Relaxed structures: P63/mmc Zr(0001) on P63mc CdS(0001)A

7 cells of Zr(0001) on 4 of CdS(0001)A, with [1-540] along [11-20]; the film is strained by −3.1% and −3.1% in the plane and +2.2% along its normal. The learned potential PET-MAD placed the film on the substrate, for up to three pairs of terminations. DFT then relaxed up to 6 Å on each side of the interface, with the rest of the substrate held and the rest of the film rigid, and the same atoms of each slab alone.

The interface (Cd28S28Zr35), relaxed in r2SCAN+rVV10:
91
Lattice="8.2985 0 0 -4.1492 7.1867 0 0 0 48" pbc="T T F"
Cd -0.062 2.398 7.024
S 4.138 4.802 7.956
S 1.906 1.29 8.321
S 6.316 1.287 8.32
S -0.014 4.655 8.322
Cd 4.098 2.542 8.98
Cd 2.188 5.937 8.98
Cd -2.219 5.955 8.997
Cd -0.033 2.427 9.726
S 4.149 2.393 11.59
S -2.072 5.99 11.6
S 2.072 5.99 11.594
S 0.002 2.389 12.098
Cd 2.075 1.198 12.516
Cd 6.224 1.198 12.516
Cd 0 4.791 12.516
Cd 4.149 4.791 12.516
S 2.075 1.198 15.057
S 6.224 1.198 15.057
S 0 4.791 15.057
S 4.149 4.791 15.057
Cd 0 2.396 15.896
Cd 4.149 2.396 15.896
Cd -2.075 5.989 15.896
Cd 2.075 5.989 15.896
S 0 2.396 18.437
S 4.149 2.396 18.437
S -2.075 5.989 18.437
S 2.075 5.989 18.437
Cd 2.075 1.198 19.277
Cd 6.224 1.198 19.277
Cd 0 4.791 19.277
Cd 4.149 4.791 19.277
S 2.075 1.198 21.817
S 6.224 1.198 21.817
S 0 4.791 21.817
S 4.149 4.791 21.817
Cd 0 2.396 22.657
Cd 4.149 2.396 22.657
Cd -2.075 5.989 22.657
Cd 2.075 5.989 22.657
S 4.101 2.269 25.13
S -1.985 5.976 25.168
S 2.175 6.109 25.18
S -0.015 2.421 25.449
Cd 4.194 4.724 25.947
Cd 0.146 4.975 26.122
Cd 2.111 1.112 26.167
Cd 6.09 1.208 26.273
Cd -0.015 2.679 28.227
Cd -2.563 4.799 28.25
Cd 2.893 3.959 28.25
S 2.32 0.785 28.776
S 5.404 1.831 28.782
S 0.507 5.702 28.774
S 3.614 6.808 28.944
Zr 5.878 0.024 30.565
Zr 3.542 2.148 30.608
Zr -1.238 6.213 30.631
Zr 0.591 1.085 30.704
Zr -1.803 3.145 30.721
Zr 1.144 4.121 30.735
Zr 4.143 5.174 30.85
Zr 4.144 0.401 33.189
Zr 7.098 1.389 33.216
Zr -0.626 4.519 33.247
Zr 1.775 2.446 33.256
Zr 4.704 3.441 33.297
Zr 2.336 5.567 33.269
Zr -2.95 6.569 33.297
Zr 5.947 0.055 35.947
Zr 0.612 1.081 35.947
Zr 3.576 2.108 35.947
Zr -1.759 3.135 35.947
Zr 1.205 4.162 35.947
Zr 4.169 5.188 35.947
Zr -1.166 6.215 35.947
Zr 4.165 0.395 38.591
Zr 7.128 1.422 38.591
Zr 1.794 2.449 38.591
Zr 4.758 3.475 38.591
Zr -0.577 4.502 38.591
Zr 2.386 5.529 38.591
Zr -2.948 6.555 38.591
Zr 5.942 0.041 41.061
Zr 0.607 1.067 41.061
Zr 3.571 2.094 41.061
Zr -1.764 3.12 41.061
Zr 1.2 4.147 41.061
Zr 4.163 5.174 41.061
Zr -1.171 6.2 41.061

The strained slab of P63/mmc Zr(0001) alone (Zr35), relaxed in r2SCAN+rVV10:
35
Lattice="8.2985 0 0 -4.1492 7.1867 0 0 0 24" pbc="T T F"
Zr 5.857 0.057 7.095
Zr 0.524 1.074 7.108
Zr 3.485 2.105 7.093
Zr 6.457 3.149 7.112
Zr 1.121 4.171 7.101
Zr 4.083 5.189 7.077
Zr -1.248 6.219 7.052
Zr 4.139 0.437 9.563
Zr 7.107 1.47 9.572
Zr 1.767 2.502 9.57
Zr 4.727 3.523 9.566
Zr -0.591 4.57 9.566
Zr 2.389 5.586 9.568
Zr -2.95 6.589 9.558
Zr 5.915 0.058 12.261
Zr 0.58 1.084 12.261
Zr 3.544 2.111 12.261
Zr -1.791 3.138 12.261
Zr 1.173 4.164 12.261
Zr 4.137 5.191 12.261
Zr -1.198 6.217 12.261
Zr 4.133 0.398 14.905
Zr 7.096 1.425 14.905
Zr 1.762 2.451 14.905
Zr 4.726 3.478 14.905
Zr -0.609 4.505 14.905
Zr 2.355 5.531 14.905
Zr -2.98 6.558 14.905
Zr 5.91 0.043 17.375
Zr 0.575 1.07 17.375
Zr 3.539 2.096 17.375
Zr -1.796 3.123 17.375
Zr 1.168 4.15 17.375
Zr 4.131 5.176 17.375
Zr -1.203 6.203 17.375

The interface (Cd28S28Zr35), relaxed in r2SCAN+rVV10:
91
Lattice="8.2985 0 0 -4.1492 7.1867 0 0 0 48" pbc="T T F"
S 2.058 1.144 6.824
S -0.062 4.819 6.827
S 4.183 4.824 6.828
Cd 0.375 2.621 7.809
Cd 3.745 2.622 7.804
Cd 2.059 5.546 7.804
Cd -2.087 5.992 7.785
S -0.014 2.397 10.299
S 4.146 2.396 10.296
S -2.083 5.993 10.35
S 2.067 5.999 10.295
Cd 2.066 1.191 11.132
Cd 6.214 1.201 11.131
Cd -0.017 4.802 11.131
Cd 4.15 4.799 11.131
S 2.075 1.198 13.672
S 6.224 1.198 13.672
S 0 4.791 13.672
S 4.149 4.791 13.672
Cd 0 2.396 14.512
Cd 4.149 2.396 14.512
Cd -2.075 5.989 14.512
Cd 2.075 5.989 14.512
S 0 2.396 17.053
S 4.149 2.396 17.053
S -2.075 5.989 17.053
S 2.075 5.989 17.053
Cd 2.075 1.198 17.893
Cd 6.224 1.198 17.893
Cd 0 4.791 17.893
Cd 4.149 4.791 17.893
S 2.075 1.198 20.433
S 6.224 1.198 20.433
S 0 4.791 20.433
S 4.149 4.791 20.433
Cd 0 2.396 21.273
Cd 4.149 2.396 21.273
Cd -2.075 5.989 21.273
Cd 2.075 5.989 21.273
S 0 2.396 23.814
S 4.149 2.396 23.814
S -2.075 5.989 23.814
S 2.075 5.989 23.814
Cd 2.081 1.207 24.627
Cd 6.212 1.202 24.627
Cd -0.001 4.792 24.642
Cd 4.15 4.781 24.637
S 2.116 1.214 27.12
S 6.191 1.252 27.121
S 4.134 4.738 27.135
S 0.01 4.805 27.341
Cd 0.024 2.316 28.113
Cd -2.158 6.018 28.103
Cd 2.143 6.079 28.092
Cd 4.141 2.38 28.25
S -4.136 7.172 29.626
Zr 0.006 4.799 30.027
Zr 4.767 0.664 30.822
Zr 2.295 2.678 30.788
Zr 5.301 3.819 30.774
Zr -0.612 1.857 31.142
Zr 2.823 5.729 31.153
Zr -2.244 6.741 31.19
Zr 4.13 2.407 33.287
Zr -1.279 3.604 33.384
Zr 1.637 4.286 33.397
Zr -0.402 6.468 33.442
Zr 6.514 0.403 33.547
Zr 1.235 1.359 33.548
Zr 4.676 5.419 33.545
Zr 4.699 0.657 36.154
Zr -0.636 1.684 36.154
Zr 2.328 2.711 36.154
Zr 5.292 3.737 36.154
Zr -0.043 4.764 36.154
Zr 2.921 5.791 36.154
Zr -2.414 6.817 36.154
Zr 6.477 0.311 38.798
Zr 1.142 1.337 38.798
Zr 4.106 2.364 38.798
Zr -1.229 3.391 38.798
Zr 1.735 4.417 38.798
Zr 4.699 5.444 38.798
Zr -0.636 6.471 38.798
Zr 4.709 0.645 41.268
Zr -0.626 1.672 41.268
Zr 2.338 2.699 41.268
Zr 5.302 3.725 41.268
Zr -0.033 4.752 41.268
Zr 2.931 5.779 41.268
Zr -2.404 6.806 41.268
